Relaxed structures from a DFT study of interstitial C at the coincidence interface of tetragonal MoSi2(110) with N-terminated WC-type TaN(0001)

They can include metastable forms and reference structures, such as a clean host or a free molecule. Learned potentials proposed many of the starting structures, and made any amorphous part.

A slab (Mo26N36Si52Ta27), relaxed in r2SCAN with the first 30 atoms held:
141
Lattice="9.0347 0 0 4.4959 7.8367 0 0 0 36.56" pbc="T T F"
Ta 1.524 0.861 13.285
Ta 4.496 0.863 13.322
Ta 2.999 3.505 13.303
Ta 4.472 6.081 13.3
Ta 7.511 6.122 13.287
Ta 10.539 6.083 13.31
Ta 7.519 0.87 13.385
Ta 6.007 3.479 13.376
Ta 9.02 3.482 13.363
N 9.16 1.657 14.522
N 10.509 4.342 14.503
N 4.483 4.357 14.505
N 7.504 4.51 14.52
N 12.018 6.946 14.511
N 2.969 1.717 14.634
N 5.902 1.678 14.597
N 5.995 6.963 14.581
N 8.972 6.95 14.637
Si 9.589 1.343 16.235
Si 7.448 5.036 16.233
Si 5.285 6.551 16.226
Mo 7.471 7.817 16.174
Si 5.327 1.342 16.294
Si 2.987 2.552 16.283
Si 9.707 6.548 16.286
Mo 5.165 3.935 16.488
Mo 9.79 3.927 16.455
Mo 11.992 7.749 16.491
Si 11.974 5.192 16.64
Si 7.537 2.621 16.73
N 6.027 1.749 6.52
N 9.042 1.748 6.514
N 3.018 1.75 6.503
N 4.517 4.361 6.507
N 7.527 4.364 6.513
N 10.538 4.361 6.506
N 6.013 6.973 6.497
N 9.027 6.974 6.504
N 12.038 6.976 6.509
Ta 1.507 0.871 7.495
Ta 4.515 0.873 7.504
Ta 7.528 0.877 7.516
Ta 3.004 3.484 7.493
Ta 6.018 3.485 7.514
Ta 9.023 3.484 7.51
Ta 4.505 6.1 7.491
Ta 7.513 6.101 7.495
Ta 10.524 6.1 7.495
N 3.004 1.74 9.08
N 6.017 1.742 9.1
N 9.018 1.742 9.092
N 4.506 4.349 9.082
N 7.51 4.347 9.091
N 10.519 4.351 9.08
N 5.998 6.964 9.075
N 9.012 6.967 9.081
N 12.021 6.973 9.084
Ta 1.5 0.871 10.449
Ta 2.999 3.482 10.449
Ta 4.496 6.095 10.448
Ta 7.509 6.096 10.45
Ta 4.512 0.871 10.463
Ta 7.522 0.872 10.477
Ta 6.011 3.482 10.474
Ta 9.019 3.482 10.466
Ta 10.52 6.096 10.451
N 5.99 6.96 11.848
N 6.012 1.74 11.904
N 9.031 1.742 11.881
N 3.007 1.754 11.862
N 4.5 4.353 11.855
N 7.516 4.359 11.879
N 10.523 4.353 11.855
N 9.024 6.963 11.864
N 12.022 6.964 11.859
Si 6.375 7.182 18.545
Si 4.073 0.616 18.608
Mo 1.846 1.939 18.629
Mo 8.608 5.864 18.629
Si 8.631 0.599 18.667
Mo 6.338 1.929 18.705
Si 4.107 3.24 18.666
Si 10.848 4.54 18.713
Si 6.326 4.578 18.666
Mo 4.102 5.865 18.711
Si 10.861 7.177 18.667
Si 8.642 3.263 18.77
Si 5.23 1.286 20.942
Si 9.768 1.288 20.919
Si 2.953 2.579 20.908
Si 7.467 2.582 20.948
Mo 5.227 3.895 20.935
Mo 9.744 3.902 20.939
Si 7.49 5.223 20.92
Si 12.019 5.22 20.933
Si 5.212 6.51 20.931
Si 9.714 6.505 20.909
Mo 7.471 7.817 20.91
Mo 11.985 7.823 20.931
Si 4.083 0.623 23.188
Si 8.613 0.626 23.19
Mo 1.837 1.942 23.183
Mo 6.36 1.933 23.186
Si 4.102 3.252 23.185
Si 8.631 3.255 23.203
Si 10.866 4.549 23.213
Si 6.343 4.551 23.188
Mo 4.087 5.867 23.186
Mo 8.61 5.855 23.19
Si 6.353 7.17 23.198
Si 10.871 7.167 23.185
Si 5.218 1.296 25.44
Si 7.473 2.607 25.427
Mo 5.214 3.907 25.401
Mo 7.466 7.807 25.444
Si 9.768 1.291 25.465
Si 2.955 2.581 25.462
Mo 9.75 3.908 25.484
Si 7.494 5.214 25.474
Si 12.001 5.214 25.487
Si 5.222 6.511 25.495
Si 9.725 6.497 25.469
Mo 11.986 7.818 25.453
Si 8.552 0.719 27.644
Mo 6.341 2.007 27.58
Si 4.049 0.647 27.707
Mo 1.803 1.904 27.687
Si 4.124 3.217 27.663
Si 8.547 3.303 27.717
Si 6.322 4.546 27.672
Mo 4.137 5.761 27.662
Mo 8.654 5.87 27.699
Si 10.734 7.329 27.678
Si 10.996 4.426 27.823
Si 6.443 7.07 27.835
Si 7.135 0.751 29.634
Mo 11.16 6.124 29.71
Mo 4.93 7.706 29.717
Si 9.279 4.561 29.802
Si 9.658 2.28 29.871
Si 4.329 5.4 30.202

A slab (CMo26N36Si52Ta27), relaxed in r2SCAN with the first 30 atoms held:
142
Lattice="9.0347 0 0 4.4959 7.8367 0 0 0 36.56" pbc="T T F"
Ta 1.524 0.861 13.285
Ta 4.496 0.863 13.322
Ta 2.999 3.505 13.303
Ta 4.472 6.081 13.3
Ta 7.511 6.122 13.287
Ta 10.539 6.083 13.31
Ta 7.519 0.87 13.385
Ta 6.007 3.479 13.376
Ta 9.02 3.482 13.363
N 9.16 1.657 14.522
N 10.509 4.342 14.503
N 4.483 4.357 14.505
N 7.504 4.51 14.52
N 12.018 6.946 14.511
N 2.969 1.717 14.634
N 5.902 1.678 14.597
N 5.995 6.963 14.581
N 8.972 6.95 14.637
Si 9.589 1.343 16.235
Si 7.448 5.036 16.233
Si 5.285 6.551 16.226
Mo 7.471 7.817 16.174
Si 5.327 1.342 16.294
Si 2.987 2.552 16.283
Si 9.707 6.548 16.286
Mo 5.165 3.935 16.488
Mo 9.79 3.927 16.455
Mo 11.992 7.749 16.491
Si 11.974 5.192 16.64
Si 7.537 2.621 16.73
N 6.027 1.749 6.52
N 9.043 1.748 6.513
N 3.018 1.75 6.503
N 4.517 4.361 6.506
N 7.527 4.364 6.512
N 10.538 4.361 6.506
N 6.013 6.973 6.497
N 9.027 6.974 6.503
N 12.038 6.975 6.508
Ta 1.507 0.871 7.495
Ta 4.515 0.872 7.504
Ta 7.528 0.877 7.515
Ta 3.004 3.484 7.492
Ta 6.018 3.485 7.514
Ta 9.023 3.484 7.509
Ta 4.505 6.1 7.491
Ta 7.513 6.101 7.495
Ta 10.524 6.1 7.494
N 3.004 1.74 9.08
N 6.017 1.742 9.1
N 9.018 1.742 9.091
N 4.506 4.349 9.082
N 7.51 4.347 9.091
N 10.519 4.351 9.08
N 5.998 6.965 9.075
N 9.012 6.967 9.081
N 12.021 6.973 9.084
Ta 1.5 0.871 10.449
Ta 2.999 3.482 10.449
Ta 4.496 6.095 10.448
Ta 7.509 6.096 10.45
Ta 4.512 0.871 10.463
Ta 7.522 0.872 10.477
Ta 6.011 3.482 10.474
Ta 9.019 3.482 10.466
Ta 10.52 6.096 10.451
N 5.99 6.96 11.848
N 6.012 1.74 11.904
N 9.031 1.742 11.881
N 3.007 1.754 11.862
N 4.5 4.353 11.856
N 7.516 4.358 11.879
N 10.523 4.353 11.855
N 9.024 6.963 11.864
N 12.022 6.965 11.859
Si 6.375 7.186 18.544
Si 4.072 0.619 18.607
Mo 1.845 1.941 18.633
Mo 8.607 5.867 18.631
Si 8.63 0.602 18.667
Mo 6.337 1.931 18.708
Si 4.106 3.243 18.666
Si 10.846 4.542 18.711
Si 6.325 4.581 18.664
Mo 4.102 5.868 18.712
Si 10.861 7.18 18.667
Si 8.641 3.265 18.768
Si 5.229 1.292 20.947
Si 9.767 1.293 20.923
Si 2.951 2.582 20.907
Si 7.462 2.585 20.947
Mo 5.224 3.898 20.939
Mo 9.741 3.906 20.938
Si 7.487 5.226 20.917
Si 12.019 5.225 20.93
Si 5.212 6.515 20.924
Si 9.712 6.511 20.904
Mo 7.47 7.822 20.914
Mo 11.985 7.829 20.937
Si 4.083 0.634 23.202
Si 8.606 0.631 23.198
Mo 6.356 1.938 23.201
Mo 1.834 1.952 23.193
Si 4.104 3.257 23.186
Si 8.618 3.256 23.189
Si 6.335 4.552 23.201
Si 10.858 4.554 23.19
Mo 4.086 5.872 23.187
Mo 8.605 5.861 23.18
Si 6.356 7.181 23.186
Si 10.868 7.177 23.185
Mo 2.966 0.003 25.444
Mo 5.232 3.917 25.435
Si 7.484 5.228 25.438
Si 12.012 5.209 25.419
Si 9.721 6.52 25.446
Si 5.226 1.325 25.48
Si 9.762 1.28 25.454
Si 2.974 2.595 25.497
Si 7.466 2.599 25.464
Mo 9.746 3.9 25.453
Si 5.22 6.525 25.479
Mo 11.983 7.815 25.482
Si 8.71 3.088 27.628
Si 10.937 4.552 27.595
Si 6.29 4.702 27.627
Mo 8.58 5.906 27.617
Si 4.072 0.655 27.699
Mo 1.834 1.941 27.696
Mo 6.382 1.975 27.667
Mo 4.112 5.83 27.658
Si 10.683 7.289 27.693
Si 8.571 0.677 27.76
Si 6.458 7.185 27.904
Si 4.148 3.196 27.983
C 7.583 3.997 28.759
Si 7.056 0.503 29.716
Si 10.904 3.369 29.71
Mo 10.816 5.868 29.678
Mo 4.64 7.058 29.705
Si 3.977 4.651 30.038
Si 8.552 4.919 30.042

A slab (CMo26N36Si52Ta27), relaxed in r2SCAN with the first 30 atoms held:
142
Lattice="9.0347 0 0 4.4959 7.8367 0 0 0 36.56" pbc="T T F"
Ta 1.524 0.861 13.285
Ta 4.496 0.863 13.322
Ta 2.999 3.505 13.303
Ta 4.472 6.081 13.3
Ta 7.511 6.122 13.287
Ta 10.539 6.083 13.31
Ta 7.519 0.87 13.385
Ta 6.007 3.479 13.376
Ta 9.02 3.482 13.363
N 9.16 1.657 14.522
N 10.509 4.342 14.503
N 4.483 4.357 14.505
N 7.504 4.51 14.52
N 12.018 6.946 14.511
N 2.969 1.717 14.634
N 5.902 1.678 14.597
N 5.995 6.963 14.581
N 8.972 6.95 14.637
Si 9.589 1.343 16.235
Si 7.448 5.036 16.233
Si 5.285 6.551 16.226
Mo 7.471 7.817 16.174
Si 5.327 1.342 16.294
Si 2.987 2.552 16.283
Si 9.707 6.548 16.286
Mo 5.165 3.935 16.488
Mo 9.79 3.927 16.455
Mo 11.992 7.749 16.491
Si 11.974 5.192 16.64
Si 7.537 2.621 16.73
N 6.027 1.749 6.52
N 9.043 1.748 6.514
N 3.018 1.75 6.503
N 4.517 4.361 6.507
N 7.527 4.364 6.513
N 10.538 4.361 6.506
N 6.013 6.973 6.497
N 9.027 6.974 6.504
N 12.038 6.976 6.509
Ta 1.507 0.871 7.495
Ta 4.515 0.873 7.505
Ta 7.528 0.877 7.516
Ta 3.004 3.484 7.493
Ta 6.018 3.485 7.514
Ta 9.023 3.484 7.51
Ta 4.505 6.1 7.492
Ta 7.513 6.101 7.496
Ta 10.524 6.1 7.495
N 3.004 1.74 9.08
N 6.017 1.742 9.1
N 9.018 1.742 9.092
N 4.506 4.349 9.082
N 7.51 4.347 9.091
N 10.519 4.351 9.08
N 5.998 6.965 9.075
N 9.011 6.968 9.081
N 12.021 6.973 9.084
Ta 1.5 0.871 10.449
Ta 2.999 3.482 10.449
Ta 4.496 6.095 10.448
Ta 7.509 6.096 10.45
Ta 4.512 0.871 10.463
Ta 7.522 0.872 10.477
Ta 6.011 3.482 10.474
Ta 9.019 3.482 10.466
Ta 10.52 6.096 10.451
N 5.99 6.96 11.848
N 6.012 1.74 11.904
N 9.031 1.742 11.881
N 3.007 1.754 11.862
N 4.5 4.353 11.856
N 7.516 4.358 11.879
N 10.523 4.353 11.856
N 9.024 6.963 11.864
N 12.022 6.965 11.859
Si 6.376 7.184 18.543
Si 4.073 0.617 18.607
Mo 1.846 1.939 18.631
Mo 8.608 5.865 18.632
Si 8.631 0.6 18.666
Mo 6.338 1.93 18.707
Si 4.107 3.241 18.666
Si 10.847 4.54 18.712
Si 6.326 4.579 18.664
Mo 4.102 5.865 18.713
Si 10.862 7.178 18.667
Si 8.643 3.264 18.769
Si 5.232 1.288 20.945
Si 9.769 1.289 20.921
Si 2.951 2.578 20.907
Si 7.465 2.581 20.946
Mo 5.227 3.894 20.939
Mo 9.744 3.9 20.94
Si 7.491 5.223 20.919
Si 12.019 5.22 20.932
Si 5.213 6.512 20.923
Si 9.713 6.506 20.906
Mo 7.471 7.82 20.913
Mo 11.986 7.825 20.937
Si 4.085 0.625 23.193
Si 8.613 0.629 23.196
Mo 1.838 1.943 23.199
Mo 6.361 1.931 23.2
Si 4.102 3.251 23.178
Si 8.624 3.251 23.193
Si 6.341 4.547 23.192
Si 10.856 4.547 23.207
Mo 4.085 5.87 23.183
Mo 8.609 5.857 23.184
Si 6.359 7.175 23.186
Si 10.87 7.171 23.188
Mo 5.224 3.907 25.405
Si 7.49 5.213 25.439
Si 12.018 5.205 25.416
Si 5.225 1.312 25.451
Si 9.761 1.291 25.473
Si 2.97 2.59 25.494
Si 7.482 2.6 25.469
Mo 9.741 3.908 25.478
Si 5.229 6.518 25.463
Si 9.719 6.5 25.473
Mo 7.467 7.81 25.459
Mo 11.993 7.814 25.475
Mo 6.341 1.986 27.619
Si 6.366 4.537 27.594
Si 10.981 4.522 27.589
Mo 4.154 5.835 27.638
Si 4.073 0.704 27.689
Si 8.597 0.779 27.738
Mo 1.841 1.935 27.688
Si 10.77 7.305 27.656
Mo 8.62 5.909 27.771
Si 6.46 7.152 27.826
Si 4.188 3.24 27.919
Si 8.598 3.271 27.851
Mo 10.937 5.947 29.633
Mo 4.666 7.111 29.643
Si 7.12 0.624 29.68
Si 1.972 3.371 29.739
C 8.996 6.104 29.791
Si 4.102 4.653 30.046
Si 8.739 4.321 30.181

A slab (CMo26N36Si52Ta27), relaxed in r2SCAN with the first 30 atoms held:
142
Lattice="9.0347 0 0 4.4959 7.8367 0 0 0 36.56" pbc="T T F"
Ta 1.524 0.861 13.285
Ta 4.496 0.863 13.322
Ta 2.999 3.505 13.303
Ta 4.472 6.081 13.3
Ta 7.511 6.122 13.287
Ta 10.539 6.083 13.31
Ta 7.519 0.87 13.385
Ta 6.007 3.479 13.376
Ta 9.02 3.482 13.363
N 9.16 1.657 14.522
N 10.509 4.342 14.503
N 4.483 4.357 14.505
N 7.504 4.51 14.52
N 12.018 6.946 14.511
N 2.969 1.717 14.634
N 5.902 1.678 14.597
N 5.995 6.963 14.581
N 8.972 6.95 14.637
Si 9.589 1.343 16.235
Si 7.448 5.036 16.233
Si 5.285 6.551 16.226
Mo 7.471 7.817 16.174
Si 5.327 1.342 16.294
Si 2.987 2.552 16.283
Si 9.707 6.548 16.286
Mo 5.165 3.935 16.488
Mo 9.79 3.927 16.455
Mo 11.992 7.749 16.491
Si 11.974 5.192 16.64
Si 7.537 2.621 16.73
C 12.063 6.751 5.011
N 12.024 7.017 6.185
N 3.012 1.738 6.444
N 5.999 1.709 6.515
N 9.056 1.71 6.51
N 4.478 4.339 6.498
N 10.564 4.338 6.499
N 5.997 6.998 6.487
N 9.029 7.002 6.494
N 7.519 4.347 6.552
Ta 1.512 0.865 7.421
Ta 4.508 0.866 7.436
Ta 3.003 3.47 7.424
Ta 4.589 6.038 7.545
Ta 10.435 6.036 7.548
Ta 7.512 6.058 7.54
Ta 7.527 0.968 7.576
Ta 6.04 3.491 7.557
Ta 8.996 3.492 7.557
N 12.023 6.969 8.975
N 3.004 1.737 9.055
N 6.05 1.769 9.117
N 8.985 1.772 9.113
N 7.511 4.349 9.14
N 4.547 4.364 9.097
N 10.479 4.366 9.097
N 6.006 6.92 9.089
N 9.007 6.925 9.094
Ta 1.496 0.868 10.431
Ta 4.515 0.869 10.445
Ta 2.998 3.486 10.431
Ta 4.494 6.096 10.444
Ta 10.522 6.098 10.447
Ta 7.522 0.872 10.476
Ta 6.012 3.483 10.492
Ta 9.017 3.483 10.486
Ta 7.509 6.095 10.467
N 3.006 1.753 11.85
N 5.986 6.966 11.849
N 6.01 1.735 11.906
N 9.033 1.736 11.884
N 4.492 4.355 11.857
N 7.515 4.359 11.893
N 10.531 4.355 11.857
N 9.028 6.968 11.865
N 12.022 6.964 11.862
Si 6.376 7.184 18.543
Si 4.073 0.618 18.607
Mo 1.846 1.939 18.633
Mo 8.608 5.866 18.632
Si 8.631 0.601 18.667
Mo 6.338 1.93 18.708
Si 4.107 3.241 18.665
Si 10.846 4.54 18.711
Si 6.326 4.579 18.664
Mo 4.102 5.866 18.713
Si 10.862 7.179 18.667
Si 8.643 3.264 18.769
Si 5.232 1.289 20.944
Si 9.769 1.29 20.921
Si 2.951 2.58 20.907
Si 7.465 2.583 20.946
Mo 5.227 3.896 20.939
Mo 9.743 3.903 20.941
Si 7.49 5.224 20.918
Si 12.019 5.221 20.93
Si 5.213 6.512 20.924
Si 9.714 6.508 20.906
Mo 7.472 7.82 20.915
Mo 11.986 7.826 20.937
Si 4.085 0.63 23.191
Si 8.613 0.629 23.197
Mo 1.836 1.945 23.196
Mo 6.362 1.933 23.199
Si 4.103 3.252 23.182
Si 8.624 3.252 23.192
Si 6.342 4.549 23.192
Si 10.859 4.547 23.205
Mo 4.086 5.871 23.183
Mo 8.61 5.858 23.191
Si 6.357 7.176 23.188
Si 10.872 7.173 23.187
Mo 5.221 3.912 25.406
Si 12.015 5.204 25.424
Si 5.225 1.312 25.456
Si 9.761 1.293 25.474
Si 2.965 2.589 25.495
Si 7.479 2.604 25.458
Mo 9.74 3.906 25.48
Si 7.494 5.217 25.454
Si 5.226 6.515 25.46
Si 9.714 6.511 25.459
Mo 7.461 7.821 25.456
Mo 11.991 7.812 25.48
Mo 6.352 1.993 27.608
Si 6.379 4.532 27.62
Si 10.966 4.518 27.6
Mo 4.145 5.826 27.633
Si 4.076 0.667 27.715
Si 8.585 0.76 27.744
Mo 1.846 1.919 27.712
Mo 8.642 5.868 27.699
Si 10.728 7.321 27.67
Si 4.196 3.243 27.85
Si 8.58 3.241 27.832
Si 6.471 7.12 27.808
Mo 10.947 5.951 29.609
Mo 4.707 7.129 29.642
Si 7.102 0.59 29.673
Si 2.102 3.35 29.747
Si 8.947 4.493 29.854
Si 4.077 4.728 30.057

A slab (CMo26N36Si52Ta27), relaxed in r2SCAN with the first 30 atoms held:
142
Lattice="9.0347 0 0 4.4959 7.8367 0 0 0 36.56" pbc="T T F"
Ta 1.524 0.861 13.285
Ta 4.496 0.863 13.322
Ta 2.999 3.505 13.303
Ta 4.472 6.081 13.3
Ta 7.511 6.122 13.287
Ta 10.539 6.083 13.31
Ta 7.519 0.87 13.385
Ta 6.007 3.479 13.376
Ta 9.02 3.482 13.363
N 9.16 1.657 14.522
N 10.509 4.342 14.503
N 4.483 4.357 14.505
N 7.504 4.51 14.52
N 12.018 6.946 14.511
N 2.969 1.717 14.634
N 5.902 1.678 14.597
N 5.995 6.963 14.581
N 8.972 6.95 14.637
Si 9.589 1.343 16.235
Si 7.448 5.036 16.233
Si 5.285 6.551 16.226
Mo 7.471 7.817 16.174
Si 5.327 1.342 16.294
Si 2.987 2.552 16.283
Si 9.707 6.548 16.286
Mo 5.165 3.935 16.488
Mo 9.79 3.927 16.455
Mo 11.992 7.749 16.491
Si 11.974 5.192 16.64
Si 7.537 2.621 16.73
C 11.84 6.776 5.021
N 12.047 7.004 6.186
N 3.009 1.735 6.444
N 5.998 1.711 6.516
N 9.055 1.705 6.509
N 4.477 4.342 6.5
N 10.561 4.331 6.497
N 5.987 6.998 6.489
N 9.021 7 6.493
N 7.516 4.346 6.552
Ta 1.51 0.864 7.423
Ta 4.505 0.864 7.436
Ta 3 3.468 7.422
Ta 10.434 6.037 7.544
Ta 7.506 6.058 7.539
Ta 7.52 0.969 7.574
Ta 6.037 3.491 7.56
Ta 8.993 3.49 7.556
Ta 4.584 6.033 7.55
N 12.026 6.969 8.976
N 3.004 1.738 9.055
N 6.05 1.77 9.118
N 8.985 1.772 9.112
N 7.511 4.349 9.141
N 4.548 4.364 9.099
N 10.478 4.367 9.095
N 6.006 6.92 9.09
N 9.007 6.925 9.092
Ta 1.496 0.869 10.431
Ta 4.516 0.869 10.445
Ta 2.998 3.486 10.43
Ta 4.494 6.096 10.446
Ta 10.522 6.098 10.446
Ta 7.522 0.872 10.476
Ta 6.012 3.483 10.493
Ta 9.017 3.483 10.485
Ta 7.509 6.095 10.467
N 3.006 1.753 11.85
N 5.987 6.966 11.85
N 6.01 1.734 11.906
N 9.033 1.736 11.884
N 4.492 4.355 11.857
N 7.516 4.359 11.893
N 10.531 4.355 11.857
N 9.028 6.968 11.865
N 12.021 6.964 11.862
Si 6.377 7.183 18.543
Si 4.073 0.617 18.607
Mo 1.847 1.938 18.633
Mo 8.608 5.864 18.632
Si 8.632 0.6 18.667
Mo 6.338 1.929 18.708
Si 4.107 3.24 18.665
Si 10.847 4.539 18.711
Si 6.327 4.578 18.664
Mo 4.103 5.865 18.713
Si 10.863 7.178 18.667
Si 8.643 3.263 18.769
Si 5.232 1.287 20.944
Si 9.77 1.288 20.922
Si 2.952 2.578 20.907
Si 7.466 2.581 20.947
Mo 5.228 3.894 20.939
Mo 9.744 3.901 20.941
Si 7.491 5.223 20.918
Si 12.02 5.219 20.93
Si 5.214 6.511 20.924
Si 9.715 6.506 20.906
Mo 7.473 7.818 20.915
Mo 11.987 7.824 20.937
Si 4.086 0.627 23.191
Si 8.614 0.626 23.197
Mo 1.837 1.943 23.196
Mo 6.363 1.93 23.199
Si 4.104 3.25 23.182
Si 8.625 3.249 23.192
Si 6.344 4.547 23.193
Si 10.86 4.545 23.205
Mo 4.087 5.869 23.183
Mo 8.611 5.855 23.191
Si 6.358 7.174 23.188
Si 10.874 7.17 23.187
Mo 5.222 3.908 25.406
Si 12.016 5.201 25.424
Si 5.227 1.309 25.456
Si 9.762 1.29 25.474
Si 2.966 2.586 25.496
Si 7.48 2.601 25.458
Mo 9.741 3.903 25.48
Si 7.495 5.214 25.454
Si 5.227 6.512 25.46
Si 9.715 6.508 25.459
Mo 7.463 7.818 25.456
Mo 11.992 7.809 25.48
Mo 6.354 1.989 27.608
Si 6.38 4.529 27.619
Si 10.968 4.515 27.6
Mo 4.147 5.822 27.633
Si 4.077 0.664 27.715
Si 8.586 0.757 27.745
Mo 1.848 1.917 27.712
Mo 8.644 5.864 27.699
Si 10.73 7.318 27.671
Si 8.582 3.237 27.832
Si 6.473 7.117 27.808
Si 4.198 3.24 27.851
Mo 10.947 5.947 29.609
Mo 4.709 7.125 29.642
Si 7.104 0.586 29.673
Si 2.103 3.347 29.747
Si 8.947 4.49 29.854
Si 4.078 4.724 30.057

A slab (CMo26N36Si52Ta27), relaxed in r2SCAN with the first 30 atoms held:
142
Lattice="9.0347 0 0 4.4959 7.8367 0 0 0 36.56" pbc="T T F"
Ta 1.524 0.861 13.285
Ta 4.496 0.863 13.322
Ta 2.999 3.505 13.303
Ta 4.472 6.081 13.3
Ta 7.511 6.122 13.287
Ta 10.539 6.083 13.31
Ta 7.519 0.87 13.385
Ta 6.007 3.479 13.376
Ta 9.02 3.482 13.363
N 9.16 1.657 14.522
N 10.509 4.342 14.503
N 4.483 4.357 14.505
N 7.504 4.51 14.52
N 12.018 6.946 14.511
N 2.969 1.717 14.634
N 5.902 1.678 14.597
N 5.995 6.963 14.581
N 8.972 6.95 14.637
Si 9.589 1.343 16.235
Si 7.448 5.036 16.233
Si 5.285 6.551 16.226
Mo 7.471 7.817 16.174
Si 5.327 1.342 16.294
Si 2.987 2.552 16.283
Si 9.707 6.548 16.286
Mo 5.165 3.935 16.488
Mo 9.79 3.927 16.455
Mo 11.992 7.749 16.491
Si 11.974 5.192 16.64
Si 7.537 2.621 16.73
C 9.03 6.727 5.015
N 9.021 7.025 6.182
N 2.994 1.713 6.498
N 6.049 1.712 6.515
N 9.036 1.743 6.459
N 7.558 4.342 6.508
N 10.5 4.345 6.497
N 4.515 4.351 6.543
N 6.018 7.004 6.49
N 12.024 7.008 6.495
Ta 1.505 0.87 7.43
Ta 7.538 0.871 7.444
Ta 9.031 3.473 7.446
Ta 3.03 3.492 7.534
Ta 7.428 6.043 7.548
Ta 10.614 6.042 7.546
Ta 4.505 6.062 7.534
Ta 4.518 0.967 7.567
Ta 5.991 3.494 7.554
N 9.015 6.968 8.973
N 9.022 1.741 9.068
N 3.036 1.765 9.096
N 5.985 1.769 9.116
N 4.508 4.35 9.13
N 7.474 4.364 9.105
N 10.559 4.364 9.091
N 5.996 6.923 9.089
N 12.03 6.928 9.095
Ta 1.504 0.868 10.433
Ta 9.019 3.485 10.449
Ta 7.512 6.097 10.446
Ta 10.518 6.097 10.447
Ta 4.513 0.869 10.462
Ta 7.52 0.87 10.458
Ta 3 3.482 10.466
Ta 6.01 3.483 10.491
Ta 4.497 6.094 10.464
N 5.996 6.965 11.849
N 3.005 1.748 11.864
N 6.016 1.735 11.905
N 9.031 1.741 11.869
N 4.501 4.353 11.868
N 7.523 4.359 11.881
N 10.516 4.354 11.856
N 9.025 6.963 11.867
N 12.018 6.97 11.859
Si 6.377 7.183 18.543
Si 4.074 0.616 18.607
Mo 1.847 1.938 18.633
Mo 8.608 5.864 18.633
Si 8.632 0.599 18.666
Mo 6.339 1.929 18.708
Si 4.108 3.24 18.665
Si 10.847 4.539 18.711
Si 6.327 4.578 18.664
Mo 4.103 5.865 18.713
Si 10.863 7.177 18.667
Si 8.644 3.263 18.769
Si 5.233 1.287 20.944
Si 9.77 1.288 20.922
Si 2.953 2.577 20.907
Si 7.466 2.58 20.947
Mo 5.229 3.893 20.939
Mo 9.745 3.901 20.941
Si 7.491 5.222 20.918
Si 12.021 5.218 20.93
Si 5.215 6.51 20.924
Si 9.715 6.505 20.906
Mo 7.473 7.817 20.916
Mo 11.987 7.823 20.937
Si 4.087 0.626 23.191
Si 8.615 0.625 23.197
Mo 1.838 1.941 23.196
Mo 6.364 1.929 23.199
Si 4.105 3.249 23.182
Si 8.626 3.248 23.192
Si 6.344 4.546 23.193
Si 10.861 4.543 23.205
Mo 4.088 5.868 23.183
Mo 8.612 5.854 23.191
Si 6.359 7.173 23.188
Si 10.874 7.169 23.187
Mo 5.223 3.907 25.406
Si 2.982 5.2 25.424
Si 5.227 1.308 25.456
Si 9.763 1.288 25.474
Si 2.967 2.585 25.496
Si 7.481 2.6 25.458
Mo 9.742 3.902 25.48
Si 7.496 5.213 25.454
Si 5.228 6.51 25.46
Si 9.716 6.507 25.459
Mo 7.464 7.816 25.456
Mo 11.993 7.807 25.48
Mo 6.354 1.988 27.608
Si 6.381 4.528 27.619
Si 10.969 4.513 27.6
Mo 4.147 5.821 27.633
Si 4.078 0.662 27.715
Si 8.588 0.755 27.745
Mo 1.849 1.915 27.712
Mo 8.645 5.863 27.699
Si 10.73 7.316 27.671
Si 8.583 3.236 27.832
Si 6.473 7.116 27.808
Si 4.199 3.238 27.851
Mo 10.948 5.946 29.609
Mo 4.71 7.123 29.642
Si 7.105 0.584 29.673
Si 2.103 3.345 29.747
Si 8.948 4.488 29.854
Si 4.079 4.722 30.057
